Relaxed structures from a DFT study of the Frank partial of vacancy type in ZnS (F-43m)

They can include metastable forms and reference structures, such as a clean host or a free molecule. Learned potentials proposed many of the starting structures, and made any amorphous part.

A clean dipole's atoms and cell (154 S and 154 Zn atoms), relaxed in r2SCAN:
308
Lattice="21.0522 -19.8898 -1.9557 18.789 19.8898 1.6285 0 0 7.6228" pbc="T T T"
Zn 33.638 -5.976 -0.262
S 33.651 -3.605 -0.287
Zn 29.243 -3.119 -0.289
Zn 35.845 -2.745 -0.286
S 16.36 -1.885 -0.274
S 35.855 -0.39 -0.307
S 29.411 -10.586 -0.187
S 25.059 -7.836 -0.157
S 31.521 -7.027 -0.247
Zn 27.207 -6.856 -0.194
S 27.273 -4.508 -0.192
Zn 22.786 -4.196 -0.172
S 22.743 -1.897 -0.191
Zn 18.513 -1.126 -0.229
Zn 22.752 -13.34 -0.08
S 22.805 -11.01 -0.096
Zn 25.003 -10.169 -0.14
Zn 20.578 -7.267 -0.109
S 20.595 -4.961 -0.143
Zn 16.203 -4.154 -0.069
Zn 24.892 -1.107 -0.14
S 18.226 -17.159 -0.02
Zn 20.471 -16.433 -0.036
S 20.525 -14.102 -0.043
Zn 16.042 -13.237 -0.005
S 16.063 -10.895 0.017
Zn 18.323 -10.287 -0.04
Zn 11.672 -9.611 0.03
S 18.354 -7.974 -0.048
S 2.714 -0.376 0.034
S 11.606 -7.244 0.063
Zn 13.902 -6.849 0.088
Zn 7.246 -5.952 0.055
S 7.253 -3.582 0.079
Zn 9.51 -2.857 0.138
S 9.329 -0.396 0.072
Zn 7.154 0.418 0.059
S 13.919 -4.53 0.243
Zn 26.849 1.745 0.892
S 15.312 1.154 1.41
Zn 30.369 0.399 1.498
Zn 30.382 -6.304 1.646
S 30.406 -3.906 1.588
Zn 32.518 -2.832 1.612
S 13.133 -1.478 1.578
Zn 15.388 -1.102 1.626
S 32.552 -0.428 1.556
S 39.195 -0.375 1.608
Zn 36.977 0.386 1.605
Zn 17.425 1.952 1.612
S 30.293 2.875 1.645
Zn 32.534 3.629 1.622
S 32.579 6.012 1.631
Zn 28.283 7.367 1.65
Zn 28.277 -9.888 1.719
S 28.343 -7.53 1.706
S 23.927 -4.864 1.734
Zn 26.09 -3.99 1.731
S 19.525 -1.917 1.678
Zn 21.679 -1.139 1.699
S 21.541 1.157 1.668
Zn 23.673 1.921 1.673
S 17.137 4.222 1.695
S 23.7 4.215 1.715
Zn 12.555 4.361 1.687
Zn 25.95 4.759 1.746
Zn 19.323 4.995 1.714
S 12.622 6.738 1.711
S 25.967 7.046 1.709
S 19.281 7.296 1.707
Zn 14.753 7.769 1.703
Zn 21.502 8.016 1.713
S 28.207 9.739 1.661
S 14.806 10.115 1.705
S 21.509 10.327 1.698
Zn 10.421 10.484 1.724
Zn 16.995 10.987 1.698
Zn 23.767 10.963 1.694
S 17.034 13.322 1.687
S 23.773 13.297 1.685
Zn 19.257 14.099 1.685
S 19.284 16.432 1.674
Zn 21.527 17.171 1.68
Zn 23.837 -16.405 1.846
S 23.884 -14.068 1.824
Zn 26.084 -13.224 1.783
S 26.135 -10.878 1.763
Zn 21.668 -10.299 1.812
S 21.708 -7.981 1.794
Zn 23.905 -7.177 1.751
S 17.286 -4.915 1.829
Zn 19.497 -4.216 1.762
S 26.037 -1.692 1.777
S 10.518 3.086 1.791
S 6.161 5.934 1.831
Zn 8.303 6.933 1.78
S 21.608 -17.174 1.869
S 17.147 -14.043 1.897
Zn 19.395 -13.361 1.865
S 19.442 -11.036 1.862
S 12.722 -10.55 1.932
Zn 14.991 -10.038 1.931
Zn 17.255 -7.211 1.861
Zn 3.847 0.39 1.939
Zn 10.336 0.649 1.882
S 3.916 2.738 1.895
Zn 6.122 3.574 1.863
S 14.978 -7.709 1.98
S 8.304 -6.867 1.958
Zn 10.554 -6.286 1.978
S 3.877 -3.481 1.959
Zn 6.126 -2.758 1.979
S 6.05 -0.393 1.964
S 10.519 -3.888 2.054
Zn 12.833 -3.654 2.234
Zn 27.647 -0.056 2.233
S 12.378 0.056 2.747
Zn 14.093 1.576 3.284
S 29.502 -0.837 3.415
Zn 33.63 -5.972 3.549
S 33.638 -3.6 3.525
Zn 29.313 -3.25 3.523
Zn 35.837 -2.743 3.525
S 16.369 -1.884 3.539
S 35.838 -0.388 3.506
Zn 33.627 0.409 3.486
S 18.442 1.169 3.518
S 33.638 2.781 3.523
Zn 35.885 3.505 3.516
S 29.323 6.401 3.55
Zn 31.561 6.977 3.54
S 29.409 -10.581 3.624
S 31.504 -7.005 3.566
Zn 27.21 -6.876 3.619
S 27.289 -4.535 3.623
Zn 22.774 -4.207 3.638
S 22.693 -1.913 3.614
Zn 18.524 -1.126 3.586
S 24.632 1.186 3.612
Zn 20.585 1.953 3.599
S 13.767 3.838 3.58
Zn 29.323 3.985 3.564
S 20.434 4.251 3.616
Zn 15.926 4.799 3.599
Zn 22.633 4.965 3.628
S 15.919 7.123 3.608
S 22.619 7.266 3.617
Zn 11.491 7.418 3.623
Zn 24.882 7.826 3.633
Zn 18.113 7.964 3.61
S 11.547 9.789 3.632
S 24.864 10.149 3.6
S 18.141 10.288 3.604
Zn 27.145 10.658 3.571
Zn 13.673 10.822 3.612
Zn 20.366 11.047 3.601
S 13.71 13.179 3.602
S 20.397 13.372 3.591
Zn 15.9 14.048 3.594
Zn 22.645 14.072 3.589
S 15.92 16.391 3.579
Zn 18.146 17.174 3.58
Zn 22.752 -13.341 3.731
S 22.804 -11.011 3.716
Zn 25.002 -10.173 3.672
S 25.058 -7.841 3.655
Zn 20.575 -7.273 3.702
S 20.584 -4.968 3.668
Zn 16.205 -4.153 3.743
Zn 24.818 -1.099 3.661
Zn 9.381 3.83 3.702
S 26.997 3.932 3.665
S 9.434 6.217 3.683
S 18.226 -17.159 3.791
Zn 20.471 -16.433 3.775
S 20.524 -14.102 3.768
Zn 16.043 -13.237 3.807
S 16.063 -10.896 3.829
Zn 18.322 -10.289 3.771
Zn 11.668 -9.615 3.842
S 18.351 -7.977 3.764
S 2.716 -0.377 3.846
Zn 0.499 0.377 3.839
S 7.243 2.806 3.768
S 11.605 -7.246 3.875
Zn 13.901 -6.85 3.899
Zn 7.246 -5.951 3.866
S 7.253 -3.581 3.89
Zn 9.51 -2.856 3.949
S 9.33 -0.395 3.885
Zn 7.154 0.418 3.871
Zn 26.878 1.685 3.963
S 13.921 -4.53 4.054
S 15.307 1.154 5.215
Zn 32.521 -2.829 5.434
S 13.131 -1.478 5.388
Zn 15.385 -1.102 5.433
S 32.538 -0.427 5.399
S 39.196 -0.375 5.417
Zn 30.348 0.397 5.362
Zn 36.979 0.386 5.409
Zn 17.417 1.955 5.41
S 30.29 2.884 5.449
Zn 32.529 3.632 5.431
S 32.58 6.015 5.443
Zn 28.278 -9.888 5.534
S 28.345 -7.53 5.526
Zn 30.382 -6.3 5.484
S 23.924 -4.864 5.541
Zn 26.084 -3.982 5.524
S 30.407 -3.897 5.464
S 19.533 -1.915 5.497
S 26.011 -1.685 5.548
Zn 21.688 -1.136 5.53
Zn 27.588 0.068 5.542
S 21.583 1.162 5.516
S 17.136 4.225 5.502
Zn 12.556 4.359 5.5
Zn 19.322 4.998 5.516
S 12.624 6.735 5.523
S 25.97 6.995 5.538
S 19.278 7.298 5.515
Zn 28.276 7.361 5.461
Zn 14.755 7.768 5.516
Zn 21.499 8.017 5.517
S 28.203 9.733 5.473
S 14.808 10.114 5.517
S 21.508 10.328 5.506
Zn 10.415 10.5 5.536
Zn 16.997 10.985 5.511
Zn 23.764 10.97 5.5
S 17.036 13.321 5.499
S 23.772 13.301 5.495
Zn 19.259 14.099 5.497
S 19.286 16.431 5.486
Zn 21.529 17.17 5.492
S 23.884 -14.068 5.635
Zn 26.084 -13.224 5.594
S 26.135 -10.878 5.576
Zn 21.669 -10.299 5.624
S 21.707 -7.981 5.605
Zn 23.904 -7.177 5.562
S 17.288 -4.915 5.642
Zn 19.499 -4.214 5.577
Zn 23.735 1.929 5.569
S 10.518 3.085 5.603
S 23.694 4.214 5.55
Zn 25.952 4.68 5.611
S 6.161 5.935 5.643
Zn 8.303 6.937 5.591
S 21.607 -17.174 5.68
Zn 23.837 -16.405 5.657
S 17.149 -14.041 5.708
Zn 19.397 -13.36 5.677
S 19.442 -11.036 5.673
S 12.72 -10.554 5.743
Zn 14.989 -10.039 5.742
Zn 17.255 -7.21 5.673
Zn 10.338 0.649 5.695
S 3.916 2.739 5.706
Zn 6.122 3.575 5.674
S 14.978 -7.71 5.791
S 8.305 -6.865 5.769
Zn 10.555 -6.285 5.789
S 3.877 -3.482 5.772
Zn 6.126 -2.759 5.79
S 6.049 -0.393 5.776
Zn 3.847 0.391 5.751
S 10.519 -3.888 5.865
Zn 12.834 -3.653 6.045
S 12.38 0.056 6.56
Zn 14.1 1.574 7.098
S 29.22 -0.647 7.235
Zn 33.657 0.418 7.292
S 18.414 1.168 7.322
S 33.641 2.788 7.332
Zn 35.888 3.508 7.327
Zn 20.542 1.965 7.39
S 13.769 3.837 7.392
Zn 29.341 3.979 7.373
S 20.42 4.26 7.426
Zn 15.93 4.796 7.411
Zn 22.614 4.985 7.445
S 29.317 6.39 7.361
Zn 31.556 6.973 7.351
S 15.921 7.121 7.421
S 22.613 7.28 7.426
Zn 11.491 7.418 7.432
Zn 24.876 7.844 7.422
Zn 18.116 7.961 7.423
S 11.547 9.788 7.436
S 24.863 10.162 7.405
S 18.143 10.286 7.417
Zn 27.146 10.66 7.382
Zn 13.673 10.823 7.422
Zn 20.367 11.044 7.413
S 13.71 13.179 7.408
S 20.398 13.37 7.403
Zn 15.899 14.048 7.403
Zn 22.646 14.07 7.402
S 15.92 16.391 7.386
Zn 18.145 17.174 7.389
S 24.824 1.176 7.453
Zn 9.381 3.83 7.513
S 27.031 3.818 7.517
S 9.433 6.217 7.493
S 7.243 2.806 7.579
Zn 0.495 0.377 7.651

A clean dipole's atoms and cell (154 S and 154 Zn atoms), relaxed in r2SCAN:
308
Lattice="19.4697 -20.3958 -1.9335 19.5402 20.3958 1.9327 0 0 7.6228" pbc="T T T"
S 11.524 -7.609 -0.054
S 13.9 -4.754 -0.063
Zn 9.537 -3.482 -0.075
S 17.532 -17.45 -0.024
Zn 19.796 -16.785 -0.02
S 20 -14.449 -0.018
S 13.417 -13.947 -0.025
Zn 22.253 -13.769 -0.012
Zn 15.681 -13.365 -0.021
S 22.387 -11.426 -0.012
S 15.797 -11.047 -0.02
Zn 24.619 -10.706 -0.006
Zn 18.043 -10.399 -0.018
Zn 11.417 -9.918 -0.035
S 24.753 -8.356 -0.006
S 18.143 -8.07 -0.015
Zn 20.382 -7.405 -0.01
Zn 26.931 -7.444 -0.004
Zn 13.786 -7.064 -0.045
Zn 7.168 -6.397 -0.014
S 30.728 -6.234 -0.005
Zn 32.941 -5.477 -0.006
S 20.453 -5.071 -0.005
S 27.1 -5.137 -0.003
Zn 22.687 -4.391 -0.002
Zn 29.345 -4.329 -0.003
S 7.28 -4.081 0.001
Zn 16.112 -4.062 -0.02
S 33.107 -3.107 -0.004
Zn 3.01 -2.865 -0.008
Zn 35.372 -2.468 -0.004
S 22.685 -2.055 0.004
S 16.187 -1.72 -0.02
Zn 24.922 -1.415 0.004
Zn 18.402 -1.04 -0.008
S 3.219 -0.519 -0.009
S 35.602 -0.113 0
Zn 7.724 -0.228 0.069
Zn 11.776 -1.016 0.172
S 12.073 1.25 0.902
Zn 28.14 -1.565 1.161
Zn 27.866 -10.598 1.784
Zn 10.46 -6.756 1.848
S 10.561 -4.46 1.819
S 20.834 -17.64 1.89
Zn 16.508 -16.583 1.882
S 23.315 -14.625 1.892
S 16.7 -14.253 1.883
Zn 25.563 -13.922 1.892
Zn 18.955 -13.593 1.888
S 25.701 -11.556 1.889
S 19.089 -11.259 1.889
S 12.479 -10.766 1.874
Zn 21.333 -10.585 1.898
Zn 14.74 -10.19 1.88
S 28.024 -8.273 1.864
S 21.44 -8.25 1.897
S 14.843 -7.872 1.878
Zn 23.674 -7.55 1.903
Zn 30.252 -7.528 1.881
S 8.193 -7.29 1.889
Zn 17.081 -7.222 1.887
S 23.755 -5.219 1.904
S 17.165 -4.89 1.89
Zn 25.965 -4.438 1.915
Zn 19.397 -4.223 1.898
Zn 12.835 -4.076 1.88
S 4.019 -3.755 1.899
Zn 6.293 -3.157 1.908
Zn 31.976 -2.347 1.911
S 25.958 -2.145 1.938
S 19.426 -1.88 1.904
S 13.022 -1.797 1.937
Zn 21.651 -1.212 1.905
Zn 15.154 -0.915 1.899
S 6.475 -0.822 1.937
S 32.262 0.099 1.905
Zn 4.392 0.182 1.902
Zn 36.788 0.611 1.905
S 21.689 1.132 1.909
Zn 30.387 1.36 1.926
S 15.296 1.454 1.91
Zn 23.923 1.788 1.896
Zn 17.487 2.166 1.912
S 4.645 2.54 1.921
Zn 6.908 3.159 1.941
S 30.556 3.626 1.913
S 10.575 3.951 1.939
S 23.95 4.124 1.91
Zn 32.829 4.141 1.909
Zn 12.812 4.427 1.93
S 17.387 4.503 1.919
Zn 26.186 4.741 1.905
Zn 19.63 5.172 1.918
S 7.152 5.542 1.933
Zn 9.417 6.117 1.936
S 26.315 7.058 1.912
S 19.736 7.503 1.921
Zn 28.569 7.629 1.912
S 13.187 7.87 1.927
Zn 21.977 8.152 1.919
Zn 15.426 8.575 1.923
S 9.487 8.826 1.931
Zn 11.644 9.689 1.928
S 28.688 9.94 1.913
S 22.076 10.48 1.921
S 15.505 10.9 1.925
Zn 24.328 11.098 1.918
Zn 17.748 11.562 1.923
S 24.443 13.421 1.92
S 17.869 13.898 1.926
Zn 20.123 14.547 1.924
S 20.283 16.884 1.928
S 29.794 -3.109 1.958
S 28.263 0.71 1.957
S 12.104 1.268 3.005
S 9.654 -1.279 3.295
Zn 9.533 -3.503 3.735
Zn 10.158 2.55 3.724
S 17.528 -17.45 3.789
Zn 19.789 -16.783 3.792
S 20.003 -14.447 3.794
S 13.417 -13.947 3.785
Zn 22.259 -13.769 3.8
Zn 15.68 -13.365 3.787
S 22.401 -11.428 3.801
S 15.796 -11.047 3.783
Zn 24.645 -10.717 3.806
Zn 18.041 -10.398 3.792
Zn 11.418 -9.916 3.78
S 24.761 -8.371 3.806
S 18.142 -8.069 3.79
S 11.524 -7.607 3.761
Zn 26.965 -7.537 3.808
Zn 20.379 -7.401 3.799
Zn 13.786 -7.067 3.801
Zn 7.163 -6.404 3.799
S 30.734 -6.29 3.807
Zn 32.938 -5.489 3.806
S 27.092 -5.211 3.81
S 20.454 -5.067 3.801
S 13.9 -4.758 3.823
Zn 22.689 -4.383 3.806
Zn 29.317 -4.423 3.809
S 7.273 -4.09 3.81
Zn 16.112 -4.063 3.8
S 33.12 -3.119 3.808
Zn 3.011 -2.864 3.808
Zn 35.38 -2.472 3.807
S 22.683 -2.047 3.809
S 16.189 -1.72 3.818
Zn 24.908 -1.357 3.812
Zn 11.818 -1.007 3.79
Zn 18.404 -1.039 3.819
S 3.219 -0.518 3.815
S 35.604 -0.115 3.811
Zn 1.089 0.414 3.814
Zn 33.49 0.844 3.811
S 24.959 0.98 3.813
S 18.436 1.308 3.848
Zn 27.182 1.598 3.814
Zn 20.668 1.974 3.831
S 7.902 2.181 3.837
Zn 14.146 2.262 3.778
S 33.778 3.18 3.814
Zn 3.628 3.422 3.83
S 27.24 3.917 3.818
S 20.663 4.314 3.83
Zn 29.468 4.486 3.817
Zn 22.905 4.961 3.824
Zn 16.267 5.333 3.793
S 29.639 6.784 3.818
S 23.014 7.289 3.825
Zn 31.91 7.317 3.812
S 16.447 7.677 3.823
Zn 25.261 7.903 3.822
Zn 18.689 8.353 3.824
S 25.368 10.224 3.823
S 18.787 10.692 3.829
Zn 27.629 10.793 3.82
S 12.188 10.994 3.803
Zn 21.034 11.344 3.827
Zn 14.414 11.736 3.823
S 21.159 13.678 3.829
S 14.559 14.083 3.831
Zn 23.416 14.308 3.826
Zn 16.807 14.745 3.831
S 16.973 17.089 3.832
Zn 19.239 17.741 3.833
S 19.458 20.086 3.838
Zn 7.727 -0.222 3.881
S 13.992 4.652 3.868
Zn 12.733 6.763 3.903
S 10.481 6.293 4.045
S 10.569 -4.432 5.634
S 20.835 -17.64 5.694
Zn 16.507 -16.581 5.695
S 23.315 -14.625 5.708
S 16.698 -14.25 5.694
Zn 25.564 -13.923 5.726
Zn 18.953 -13.592 5.698
S 25.702 -11.557 5.723
S 19.087 -11.257 5.698
S 12.478 -10.773 5.685
Zn 21.331 -10.583 5.701
Zn 14.743 -10.214 5.693
S 21.437 -8.247 5.704
S 14.86 -7.902 5.69
Zn 23.672 -7.548 5.708
Zn 30.253 -7.529 5.732
S 8.206 -7.278 5.701
Zn 17.09 -7.228 5.699
Zn 10.476 -6.732 5.662
S 23.752 -5.217 5.712
S 17.176 -4.898 5.702
Zn 25.964 -4.437 5.704
Zn 19.405 -4.23 5.709
Zn 12.806 -3.872 5.69
S 4.021 -3.759 5.711
Zn 6.294 -3.161 5.719
S 29.793 -3.107 5.659
Zn 31.975 -2.347 5.706
S 25.954 -2.143 5.689
S 19.44 -1.89 5.717
Zn 21.662 -1.218 5.72
Zn 15.116 -0.913 5.709
S 6.48 -0.825 5.746
S 32.261 0.1 5.716
Zn 4.409 0.202 5.713
Zn 36.787 0.611 5.717
S 28.26 0.714 5.676
S 21.715 1.125 5.727
Zn 30.385 1.36 5.703
S 15.077 1.459 5.729
Zn 23.942 1.788 5.738
Zn 17.338 2.163 5.726
S 4.698 2.57 5.731
S 30.556 3.626 5.722
S 23.958 4.123 5.731
Zn 32.829 4.14 5.719
S 17.316 4.503 5.731
Zn 26.192 4.743 5.733
Zn 10.896 4.815 5.748
Zn 19.579 5.154 5.728
S 7.189 5.644 5.743
Zn 9.083 7.053 5.745
S 26.318 7.059 5.73
S 19.719 7.49 5.731
Zn 28.572 7.631 5.725
S 13.246 8.006 5.74
Zn 21.963 8.143 5.728
Zn 15.493 8.615 5.736
S 9.415 9.28 5.742
Zn 11.699 9.797 5.74
S 28.689 9.941 5.726
S 22.071 10.473 5.731
S 15.513 10.935 5.737
Zn 24.323 11.092 5.728
Zn 17.758 11.58 5.735
S 24.438 13.416 5.731
S 17.875 13.911 5.737
Zn 20.129 14.553 5.735
S 20.284 16.889 5.74
Zn 27.867 -10.598 5.832
S 28.024 -8.273 5.751
S 12.902 -1.525 5.753
S 11.248 2.66 5.759
Zn 6.988 3.183 5.751
Zn 28.138 -1.564 6.463
S 9.667 -1.251 7.102
S 10.478 6.294 7.449
Zn 1.09 0.414 7.622
Zn 33.487 0.845 7.623
S 24.992 0.943 7.632
S 18.435 1.307 7.601
Zn 27.235 1.541 7.63
Zn 20.663 1.977 7.616
S 33.777 3.182 7.626
Zn 3.629 3.422 7.632
S 27.247 3.879 7.631
S 20.661 4.317 7.627
Zn 29.465 4.481 7.63
S 13.983 4.644 7.608
Zn 22.9 4.97 7.629
Zn 12.731 6.76 7.576
S 29.637 6.778 7.63
S 23.015 7.297 7.633
Zn 31.908 7.311 7.624
S 16.445 7.673 7.646
Zn 25.261 7.914 7.632
Zn 18.688 8.351 7.64
S 25.372 10.233 7.634
S 18.786 10.69 7.639
Zn 27.634 10.804 7.632
Zn 21.034 11.342 7.638
S 21.158 13.676 7.641
S 14.559 14.083 7.647
Zn 23.416 14.304 7.638
Zn 16.806 14.744 7.644
S 16.972 17.089 7.649
Zn 19.238 17.74 7.647
S 7.892 2.179 7.675
Zn 14.115 2.248 7.677
Zn 16.261 5.327 7.67
S 12.188 10.994 7.676
Zn 14.413 11.736 7.651
S 19.454 20.085 7.651
Zn 10.145 2.548 7.782

A clean dipole's atoms and cell (154 S and 154 Zn atoms), relaxed in r2SCAN:
308
Lattice="20.8807 -20.196 -1.9057 18.6827 20.196 1.9057 0 0 7.6228" pbc="T T T"
S 12.046 -7.5 -0.06
Zn 9.849 -3.338 -0.1
S 18.705 -17.425 -0.013
Zn 20.968 -16.709 -0.009
S 20.976 -14.365 -0.01
Zn 23.209 -13.62 -0.002
Zn 16.59 -13.362 -0.018
S 23.182 -11.282 -0.002
S 16.531 -11.031 -0.026
Zn 25.383 -10.469 0.006
Zn 18.776 -10.403 -0.015
Zn 12.128 -9.829 -0.032
S 18.714 -8.079 -0.017
S 25.34 -8.14 0.008
Zn 20.936 -7.386 -0.002
Zn 27.476 -7.17 0.012
S 31.794 -7.13 -0.035
Zn 14.313 -7.009 -0.038
Zn 7.653 -6.232 -0.013
Zn 33.853 -5.988 -0.016
S 20.857 -5.064 0.01
S 27.453 -4.885 0.04
S 14.27 -4.684 -0.048
Zn 23.061 -4.334 0.022
Zn 16.521 -4.146 -0.004
S 7.592 -3.894 -0.009
S 33.845 -3.564 -0.028
Zn 29.388 -3.37 0.004
Zn 3.265 -2.783 -0.016
Zn 36.059 -2.709 -0.019
S 22.965 -2.014 0.046
S 16.511 -1.828 0.029
Zn 25.147 -1.293 0.046
Zn 18.714 -1.129 0.038
Zn 11.992 -0.873 0.004
S 3.32 -0.428 -0.02
S 36.034 -0.336 -0.013
Zn 8.001 0.142 0.028
Zn 10.981 -6.608 1.845
S 10.912 -4.287 1.808
S 30.605 -4.145 1.848
Zn 13.177 -3.867 1.848
S 22.097 -17.483 1.896
Zn 17.614 -16.602 1.893
S 24.336 -14.389 1.902
S 17.632 -14.249 1.889
Zn 19.878 -13.565 1.895
Zn 26.547 -13.566 1.908
S 19.849 -11.228 1.892
S 26.52 -11.205 1.909
S 13.199 -10.716 1.874
Zn 22.074 -10.507 1.902
Zn 15.461 -10.176 1.878
Zn 28.625 -10.138 1.908
S 22.016 -8.18 1.906
S 15.394 -7.851 1.865
S 28.646 -7.803 1.912
Zn 24.219 -7.41 1.914
Zn 17.643 -7.267 1.888
S 8.714 -7.127 1.89
Zn 30.631 -6.492 1.87
S 24.125 -5.098 1.929
S 17.59 -4.947 1.896
Zn 19.804 -4.262 1.917
Zn 26.303 -4.281 1.946
S 4.361 -3.598 1.891
Zn 32.613 -3.027 1.879
Zn 6.627 -2.896 1.894
S 19.754 -1.938 1.938
S 13.192 -1.526 1.892
Zn 15.447 -1.061 1.929
S 6.719 -0.517 1.906
S 32.595 -0.264 1.895
Zn 4.521 0.313 1.883
Zn 37.236 0.417 1.892
Zn 30.774 1.097 1.933
S 4.614 2.682 1.899
S 30.797 3.406 1.899
Zn 6.863 3.453 1.91
Zn 33.073 3.911 1.893
S 24.148 4.128 1.942
S 17.633 4.308 1.945
Zn 26.386 4.699 1.945
Zn 13.109 4.813 1.927
Zn 19.827 5.053 1.942
S 6.8 5.868 1.907
S 33.017 6.247 1.889
Zn 8.852 7.05 1.888
S 26.353 7.014 1.92
S 13.17 7.128 1.923
S 19.744 7.373 1.925
Zn 28.618 7.524 1.9
Zn 15.304 8.092 1.921
Zn 21.959 8.075 1.923
S 8.886 9.408 1.9
S 28.544 9.853 1.894
S 15.279 10.426 1.908
S 21.9 10.397 1.909
Zn 10.878 10.713 1.897
Zn 24.14 11.035 1.904
Zn 17.471 11.256 1.908
S 24.084 13.366 1.894
S 17.453 13.597 1.897
Zn 19.683 14.347 1.897
S 19.689 16.69 1.892
S 26.205 -1.982 1.958
Zn 21.946 -1.214 1.953
S 28.55 0.691 1.994
S 21.98 1.11 1.957
S 15.441 1.254 2.038
Zn 24.178 1.816 1.961
Zn 17.66 1.997 1.976
S 11.302 3.429 2.018
Zn 28.415 -1.539 2.72
S 9.911 -0.97 3.26
S 14.275 -4.695 3.749
Zn 9.857 -3.255 3.699
Zn 9.944 4.085 3.692
S 18.705 -17.425 3.798
Zn 20.968 -16.71 3.801
S 20.977 -14.365 3.8
Zn 23.212 -13.621 3.806
Zn 16.59 -13.361 3.794
S 23.183 -11.282 3.807
S 16.53 -11.029 3.787
Zn 25.384 -10.47 3.813
Zn 18.775 -10.402 3.798
Zn 12.129 -9.837 3.779
S 18.713 -8.077 3.797
S 25.341 -8.142 3.817
S 12.049 -7.51 3.751
Zn 20.935 -7.385 3.812
Zn 27.477 -7.171 3.817
S 31.796 -7.135 3.78
Zn 14.316 -7.016 3.767
Zn 7.671 -6.207 3.798
Zn 33.854 -5.991 3.797
S 20.856 -5.063 3.825
S 27.453 -4.885 3.848
Zn 23.06 -4.333 3.836
Zn 16.524 -4.155 3.799
S 7.622 -3.858 3.8
S 33.846 -3.566 3.786
Zn 29.387 -3.367 3.808
Zn 3.264 -2.78 3.797
Zn 36.059 -2.71 3.793
S 16.526 -1.839 3.816
Zn 18.724 -1.13 3.842
S 3.317 -0.426 3.79
S 36.034 -0.336 3.798
Zn 1.096 0.363 3.796
Zn 33.83 0.525 3.8
S 8.019 2.705 3.834
S 34.031 2.916 3.799
Zn 3.479 3.455 3.808
S 20.885 4.245 3.848
S 14.385 4.308 3.84
Zn 29.717 4.319 3.806
Zn 23.09 4.942 3.847
Zn 16.573 5.101 3.846
S 9.984 6.452 3.829
S 29.693 6.641 3.804
Zn 31.964 7.148 3.793
S 23.036 7.258 3.83
S 16.46 7.402 3.829
Zn 11.984 7.73 3.81
Zn 25.278 7.86 3.825
Zn 18.657 8.174 3.827
S 12.027 10.075 3.804
S 25.214 10.183 3.81
S 18.597 10.498 3.814
Zn 27.474 10.736 3.801
Zn 14.128 11.138 3.808
Zn 20.819 11.224 3.813
S 14.13 13.502 3.796
S 20.792 13.557 3.804
Zn 23.037 14.251 3.799
Zn 16.322 14.356 3.8
S 16.312 16.714 3.794
Zn 18.563 17.468 3.797
S 18.582 19.82 3.797
S 22.964 -2.013 3.862
Zn 25.147 -1.292 3.861
Zn 12.022 -1.067 3.861
Zn 7.984 0.192 3.851
S 25.222 1.028 3.871
S 18.747 1.191 3.854
Zn 27.462 1.553 3.895
Zn 20.939 1.926 3.856
S 27.457 3.86 3.853
Zn 14.624 2.099 4.011
S 11.981 1.799 5.443
Zn 10.98 -6.609 5.645
S 10.913 -4.288 5.598
S 22.094 -17.484 5.708
Zn 17.615 -16.603 5.704
S 24.329 -14.388 5.716
S 17.633 -14.25 5.7
Zn 19.88 -13.566 5.705
Zn 26.535 -13.561 5.726
S 19.85 -11.229 5.703
S 26.515 -11.2 5.722
S 13.199 -10.715 5.688
Zn 22.076 -10.508 5.713
Zn 15.461 -10.172 5.691
Zn 28.613 -10.119 5.722
S 22.018 -8.181 5.716
S 15.391 -7.846 5.68
S 28.641 -7.789 5.725
Zn 24.221 -7.412 5.724
Zn 17.64 -7.261 5.702
S 8.713 -7.127 5.7
Zn 30.63 -6.484 5.679
S 24.128 -5.099 5.74
S 17.584 -4.94 5.711
Zn 19.8 -4.258 5.73
S 30.602 -4.137 5.658
Zn 13.185 -3.907 5.654
S 4.364 -3.597 5.701
Zn 32.61 -3.017 5.689
Zn 6.633 -2.891 5.711
S 13.233 -1.574 5.702
Zn 15.484 -1.086 5.722
S 6.706 -0.513 5.708
S 32.597 -0.265 5.706
Zn 4.513 0.319 5.694
Zn 37.237 0.417 5.704
Zn 30.775 1.096 5.745
S 4.617 2.687 5.717
S 30.798 3.405 5.711
Zn 6.871 3.472 5.742
S 11.26 3.76 5.682
Zn 33.073 3.911 5.704
S 6.79 5.876 5.73
S 33.016 6.248 5.7
S 26.351 7.012 5.731
Zn 8.835 7.056 5.749
S 13.179 7.217 5.732
S 19.749 7.383 5.735
Zn 28.617 7.521 5.711
Zn 15.333 8.129 5.734
Zn 21.964 8.083 5.734
S 8.884 9.413 5.73
S 28.543 9.85 5.705
S 21.906 10.406 5.72
S 15.286 10.452 5.717
Zn 10.882 10.705 5.715
Zn 24.147 11.048 5.715
Zn 17.481 11.266 5.719
S 24.099 13.382 5.705
S 17.455 13.605 5.708
Zn 19.685 14.35 5.709
S 19.689 16.693 5.704
Zn 26.307 -4.285 5.757
S 26.21 -1.984 5.769
S 19.746 -1.933 5.754
Zn 21.939 -1.21 5.766
S 28.553 0.688 5.806
S 21.962 1.114 5.773
S 15.601 1.218 5.827
Zn 24.164 1.815 5.774
Zn 17.77 2.013 5.775
S 24.146 4.127 5.754
S 17.642 4.319 5.755
Zn 26.384 4.697 5.756
Zn 13.328 4.953 5.771
Zn 19.833 5.066 5.751
Zn 28.413 -1.536 6.549
S 9.847 -1.108 7.064
S 12.336 1.41 7.426
Zn 1.097 0.362 7.609
Zn 33.83 0.525 7.613
S 8.043 2.667 7.637
S 34.031 2.916 7.61
Zn 3.472 3.455 7.617
Zn 29.718 4.319 7.617
S 10.028 6.356 7.619
S 29.694 6.641 7.616
Zn 31.964 7.149 7.606
S 23.035 7.256 7.641
S 16.466 7.412 7.64
Zn 25.277 7.859 7.636
Zn 18.662 8.18 7.642
S 12.03 10.066 7.622
S 25.214 10.182 7.621
S 18.6 10.502 7.626
Zn 27.473 10.736 7.611
Zn 14.129 11.134 7.626
Zn 20.821 11.226 7.625
S 14.13 13.499 7.61
S 20.793 13.559 7.614
Zn 23.038 14.253 7.611
Zn 16.322 14.354 7.613
S 16.312 16.713 7.606
Zn 18.563 17.468 7.609
S 18.583 19.82 7.609
S 25.224 1.027 7.677
S 18.731 1.194 7.705
Zn 27.463 1.556 7.704
Zn 20.928 1.924 7.686
Zn 14.531 2.021 7.698
S 27.458 3.862 7.664
S 20.882 4.244 7.659
S 14.417 4.297 7.678
Zn 23.087 4.941 7.659
Zn 16.574 5.11 7.663
Zn 11.982 7.718 7.653
Zn 10.04 3.925 7.811
